Relaxed surfaces of Ge3Si (I-42d)

Miller indices refer to the conventional cell with roughly a = 5.6 Å, c = 11.2 Å. A slab's termination, or an adsorbate's site, needn't be the most stable one. Unless it was free, the lattice is the bulk crystal's, which may come from another functional.

A (102) slab with O added as an adsorbate (24 Ge, 1 O and 8 Si atoms), relaxed in r2SCAN with the first 16 atoms held:
33
Lattice="5.608 0 0 0 15.8607 0 0 0 19.9102" pbc="T T F"
Ge 4.123 2.051 5.403
Ge 4.187 5.949 5.418
Ge 4.157 9.853 5.439
Ge 4.095 13.884 5.427
Ge 5.337 0.03 6.164
Si 5.333 3.982 6.192
Si 5.346 7.908 6.205
Ge 5.35 11.886 6.182
Ge 2.969 5.939 7.641
Si 2.993 9.909 7.593
Si 2.992 13.884 7.623
Ge 2.971 1.984 7.669
Ge 1.564 7.969 7.694
Ge 1.624 11.895 7.704
Ge 1.494 3.963 7.761
Ge 1.553 15.82 7.768
Ge 4.357 9.848 9.63
Ge 4.425 1.994 9.714
Ge 4.369 5.898 9.711
Ge 0.019 11.996 9.651
Ge 4.207 14.005 9.686
Si 0.181 0.013 9.785
Si 0.201 3.97 9.814
Ge 0.232 7.888 9.781
Ge 2.516 2.014 11.206
Si 2.551 5.836 11.222
Si 2.706 9.433 11.323
Ge 1.816 12.485 11.296
O 2.182 10.824 11.94
Ge 1.403 15.851 11.873
Ge 1.31 3.974 12.006
Ge 1.326 7.683 12.101
Ge 3.324 14.179 12.09

A (102) slab with O added as an adsorbate (24 Ge, 1 O and 8 Si atoms), relaxed in r2SCAN with the first 16 atoms held:
33
Lattice="5.608 0 0 0 15.8607 0 0 0 19.9102" pbc="T T F"
Ge 4.123 2.051 5.403
Ge 4.187 5.949 5.418
Ge 4.157 9.853 5.439
Ge 4.095 13.884 5.427
Ge 5.337 0.03 6.164
Si 5.333 3.982 6.192
Si 5.346 7.908 6.205
Ge 5.35 11.886 6.182
Ge 2.969 5.939 7.641
Si 2.993 9.909 7.593
Si 2.992 13.884 7.623
Ge 2.971 1.984 7.669
Ge 1.564 7.969 7.694
Ge 1.624 11.895 7.704
Ge 1.494 3.963 7.761
Ge 1.553 15.82 7.768
Ge 4.364 9.943 9.632
Ge 4.358 13.906 9.646
Ge 4.405 1.986 9.724
Ge 4.268 5.891 9.709
Ge 0.11 7.875 9.718
Ge 0.243 11.915 9.767
Si 0.173 15.857 9.782
Si 0.191 3.956 9.852
Ge 2.498 1.985 11.247
Si 2.616 10.048 11.223
Ge 2.538 13.855 11.26
Ge 1.967 7.789 11.353
Si 3.127 5.645 11.881
Ge 1.313 3.993 12.024
Ge 1.258 15.832 11.979
Ge 1.31 11.872 12.113
O 4.277 5.737 12.914

A (102) slab (24 Ge and 8 Si atoms), relaxed in r2SCAN with the first 16 atoms held:
32
Lattice="5.608 0 0 0 15.8607 0 0 0 19.9102" pbc="T T F"
Ge 4.123 2.051 5.403
Ge 4.187 5.949 5.418
Ge 4.157 9.853 5.439
Ge 4.095 13.884 5.427
Ge 5.337 0.03 6.164
Si 5.333 3.982 6.192
Si 5.346 7.908 6.205
Ge 5.35 11.886 6.182
Ge 2.969 5.939 7.641
Si 2.993 9.909 7.593
Si 2.992 13.884 7.623
Ge 2.971 1.984 7.669
Ge 1.564 7.969 7.694
Ge 1.624 11.895 7.704
Ge 1.494 3.963 7.761
Ge 1.553 15.82 7.768
Ge 4.334 9.845 9.633
Ge 4.452 2.051 9.696
Ge 4.354 5.913 9.729
Ge 0.038 11.925 9.665
Ge 4.201 13.933 9.701
Si 0.071 15.846 9.705
Si 0.252 4.004 9.832
Ge 0.249 7.906 9.793
Si 2.593 9.713 11.226
Ge 2.63 2.134 11.282
Si 2.541 5.963 11.26
Ge 1.846 11.928 11.303
Ge 1.817 15.74 11.313
Ge 1.303 4.059 12.066
Ge 1.336 7.872 12.11
Ge 3.244 13.842 12.058

A (102) slab with S added as an adsorbate (24 Ge, 1 S and 8 Si atoms), relaxed in r2SCAN with the first 16 atoms held:
33
Lattice="5.608 0 0 0 15.8607 0 0 0 19.9102" pbc="T T F"
Ge 4.123 2.051 5.403
Ge 4.187 5.949 5.418
Ge 4.157 9.853 5.439
Ge 4.095 13.884 5.427
Ge 5.337 0.03 6.164
Si 5.333 3.982 6.192
Si 5.346 7.908 6.205
Ge 5.35 11.886 6.182
Ge 2.969 5.939 7.641
Si 2.993 9.909 7.593
Si 2.992 13.884 7.623
Ge 2.971 1.984 7.669
Ge 1.564 7.969 7.694
Ge 1.624 11.895 7.704
Ge 1.494 3.963 7.761
Ge 1.553 15.82 7.768
Ge 5.123 7.919 9.132
Ge 4.23 10.098 9.639
Ge 4.431 2.004 9.743
Ge 4.291 5.728 9.699
Ge 4.368 13.887 9.67
Ge 0.292 11.938 9.831
Si 0.166 15.853 9.793
Si 0.296 3.929 9.883
Ge 1.522 7.933 10.399
Ge 2.553 2.074 11.303
Ge 2.557 13.77 11.315
Si 2.761 6.242 11.47
Si 2.752 9.622 11.477
Ge 1.291 15.849 11.964
Ge 1.432 4.154 12.095
Ge 1.428 11.699 12.141
S 3.442 7.933 12.78

A (102) slab with S added as an adsorbate (24 Ge, 1 S and 8 Si atoms), relaxed in r2SCAN with the first 16 atoms held:
33
Lattice="5.608 0 0 0 15.8607 0 0 0 19.9102" pbc="T T F"
Ge 4.123 2.051 5.403
Ge 4.187 5.949 5.418
Ge 4.157 9.853 5.439
Ge 4.095 13.884 5.427
Ge 5.337 0.03 6.164
Si 5.333 3.982 6.192
Si 5.346 7.908 6.205
Ge 5.35 11.886 6.182
Ge 2.969 5.939 7.641
Si 2.993 9.909 7.593
Si 2.992 13.884 7.623
Ge 2.971 1.984 7.669
Ge 1.564 7.969 7.694
Ge 1.624 11.895 7.704
Ge 1.494 3.963 7.761
Ge 1.553 15.82 7.768
Ge 4.314 9.864 9.584
Ge 0.036 11.902 9.553
Ge 4.404 1.983 9.718
Ge 4.446 5.954 9.724
Ge 4.214 13.909 9.711
Si 0.193 3.954 9.813
Si 0.142 15.818 9.8
Ge 0.335 7.949 9.876
Ge 2.514 2.099 11.245
Si 2.633 6.065 11.224
Ge 2.33 13.995 11.394
Ge 1.318 11.674 11.62
Si 3.28 10.119 11.706
Ge 1.346 4.146 11.962
Ge 1.139 0.177 12.067
Ge 1.747 8.098 12.105
S 4.917 10.97 12.897

A (102) slab with S added as an adsorbate (24 Ge, 1 S and 8 Si atoms), relaxed in r2SCAN with the first 16 atoms held:
33
Lattice="5.608 0 0 0 15.8607 0 0 0 19.9102" pbc="T T F"
Ge 4.123 2.051 5.403
Ge 4.187 5.949 5.418
Ge 4.157 9.853 5.439
Ge 4.095 13.884 5.427
Ge 5.337 0.03 6.164
Si 5.333 3.982 6.192
Si 5.346 7.908 6.205
Ge 5.35 11.886 6.182
Ge 2.969 5.939 7.641
Si 2.993 9.909 7.593
Si 2.992 13.884 7.623
Ge 2.971 1.984 7.669
Ge 1.564 7.969 7.694
Ge 1.624 11.895 7.704
Ge 1.494 3.963 7.761
Ge 1.553 15.82 7.768
Si 0.058 3.966 9.652
Ge 4.361 5.96 9.653
Ge 4.377 9.872 9.662
Ge 0.167 11.921 9.733
Ge 4.323 13.918 9.655
Si 0.131 0.033 9.801
Ge 4.265 1.994 9.787
Ge 0.334 7.928 9.882
Si 2.602 9.754 11.226
Ge 2.489 13.715 11.256
Ge 2.345 1.847 11.416
Ge 1.326 4.166 11.662
Si 3.295 5.713 11.767
Ge 1.305 11.672 11.987
Ge 1.135 15.66 12.061
Ge 1.742 7.739 12.159
S 4.938 4.849 12.956

A (102) slab (24 Ge and 8 Si atoms), relaxed in r2SCAN with the first 16 atoms held:
32
Lattice="5.608 0 0 0 15.8607 0 0 0 19.9102" pbc="T T F"
Ge 4.123 2.051 5.403
Ge 4.187 5.949 5.418
Ge 4.157 9.853 5.439
Ge 4.095 13.884 5.427
Ge 5.337 0.03 6.164
Si 5.333 3.982 6.192
Si 5.346 7.908 6.205
Ge 5.35 11.886 6.182
Ge 2.969 5.939 7.641
Si 2.993 9.909 7.593
Si 2.992 13.884 7.623
Ge 2.971 1.984 7.669
Ge 1.564 7.969 7.694
Ge 1.624 11.895 7.704
Ge 1.494 3.963 7.761
Ge 1.553 15.82 7.768
Ge 4.299 9.916 9.649
Ge 4.356 13.921 9.643
Ge 4.429 1.985 9.705
Ge 4.371 5.914 9.714
Ge 0.167 11.899 9.741
Si 0.192 3.971 9.817
Ge 0.171 7.944 9.77
Si 0.189 15.856 9.786
Ge 2.548 1.989 11.228
Si 2.545 5.969 11.204
Si 2.533 9.897 11.219
Ge 2.531 13.848 11.244
Ge 1.356 4.023 11.97
Ge 1.389 7.93 11.993
Ge 1.317 11.826 12.005
Ge 1.29 15.854 11.983

A (102) slab (24 Ge and 8 Si atoms), relaxed in HSE06+D4 with the first 16 atoms held:
32
Lattice="5.608 0 0 0 15.8607 0 0 0 19.9102" pbc="T T F"
Ge 4.123 2.051 5.403
Ge 4.187 5.949 5.418
Ge 4.157 9.853 5.439
Ge 4.095 13.884 5.427
Ge 5.337 0.03 6.164
Si 5.333 3.982 6.192
Si 5.346 7.908 6.205
Ge 5.35 11.886 6.182
Ge 2.969 5.939 7.641
Si 2.993 9.909 7.593
Si 2.992 13.884 7.623
Ge 2.971 1.984 7.669
Ge 1.564 7.969 7.694
Ge 1.624 11.895 7.704
Ge 1.494 3.963 7.761
Ge 1.553 15.82 7.768
Ge 4.313 9.913 9.611
Ge 4.371 13.918 9.606
Ge 4.443 1.983 9.668
Ge 4.385 5.909 9.675
Ge 0.155 7.939 9.733
Ge 0.157 11.893 9.704
Si 0.179 3.969 9.783
Si 0.177 15.854 9.752
Si 2.531 5.97 11.117
Si 2.514 9.893 11.135
Ge 2.538 1.991 11.15
Ge 2.517 13.845 11.164
Ge 1.357 4.028 11.922
Ge 1.383 7.927 11.942
Ge 1.289 15.854 11.936
Ge 1.316 11.822 11.957

A (102) slab with O added as an adsorbate (24 Ge, 1 O and 8 Si atoms), relaxed in HSE06+D4 with the first 16 atoms held:
33
Lattice="5.608 0 0 0 15.8607 0 0 0 19.9102" pbc="T T F"
Ge 4.123 2.051 5.403
Ge 4.187 5.949 5.418
Ge 4.157 9.853 5.439
Ge 4.095 13.884 5.427
Ge 5.337 0.03 6.164
Si 5.333 3.982 6.192
Si 5.346 7.908 6.205
Ge 5.35 11.886 6.182
Ge 2.969 5.939 7.641
Si 2.993 9.909 7.593
Si 2.992 13.884 7.623
Ge 2.971 1.984 7.669
Ge 1.564 7.969 7.694
Ge 1.624 11.895 7.704
Ge 1.494 3.963 7.761
Ge 1.553 15.82 7.768
Ge 4.358 9.854 9.606
Ge 5.58 12.015 9.593
Ge 4.441 1.981 9.686
Ge 4.384 5.9 9.674
Ge 4.2 14.037 9.658
Si 0.196 0.009 9.768
Si 0.179 3.969 9.781
Ge 0.217 7.893 9.758
Ge 2.506 1.933 11.132
Si 2.537 5.792 11.13
Si 2.666 9.411 11.245
Ge 1.797 12.461 11.186
O 2.056 10.777 11.826
Ge 1.325 3.922 11.939
Ge 1.377 15.795 11.888
Ge 1.322 7.632 12.05
Ge 3.327 14.109 12.044

A (102) slab with S added as an adsorbate (24 Ge, 1 S and 8 Si atoms), relaxed in HSE06+D4 with the first 16 atoms held:
33
Lattice="5.608 0 0 0 15.8607 0 0 0 19.9102" pbc="T T F"
Ge 4.123 2.051 5.403
Ge 4.187 5.949 5.418
Ge 4.157 9.853 5.439
Ge 4.095 13.884 5.427
Ge 5.337 0.03 6.164
Si 5.333 3.982 6.192
Si 5.346 7.908 6.205
Ge 5.35 11.886 6.182
Ge 2.969 5.939 7.641
Si 2.993 9.909 7.593
Si 2.992 13.884 7.623
Ge 2.971 1.984 7.669
Ge 1.564 7.969 7.694
Ge 1.624 11.895 7.704
Ge 1.494 3.963 7.761
Ge 1.553 15.82 7.768
Ge 5.125 7.92 9.182
Ge 4.239 10.111 9.615
Ge 4.376 13.885 9.639
Ge 4.445 2.01 9.708
Ge 4.297 5.718 9.674
Ge 0.289 11.937 9.8
Si 0.152 15.855 9.757
Si 0.293 3.934 9.859
Ge 1.546 7.936 10.367
Ge 2.547 2.081 11.235
Ge 2.542 13.765 11.251
Si 2.778 6.244 11.436
Si 2.767 9.629 11.44
Ge 1.288 15.854 11.921
Ge 1.43 4.162 12.069
Ge 1.417 11.696 12.118
S 3.475 7.939 12.724
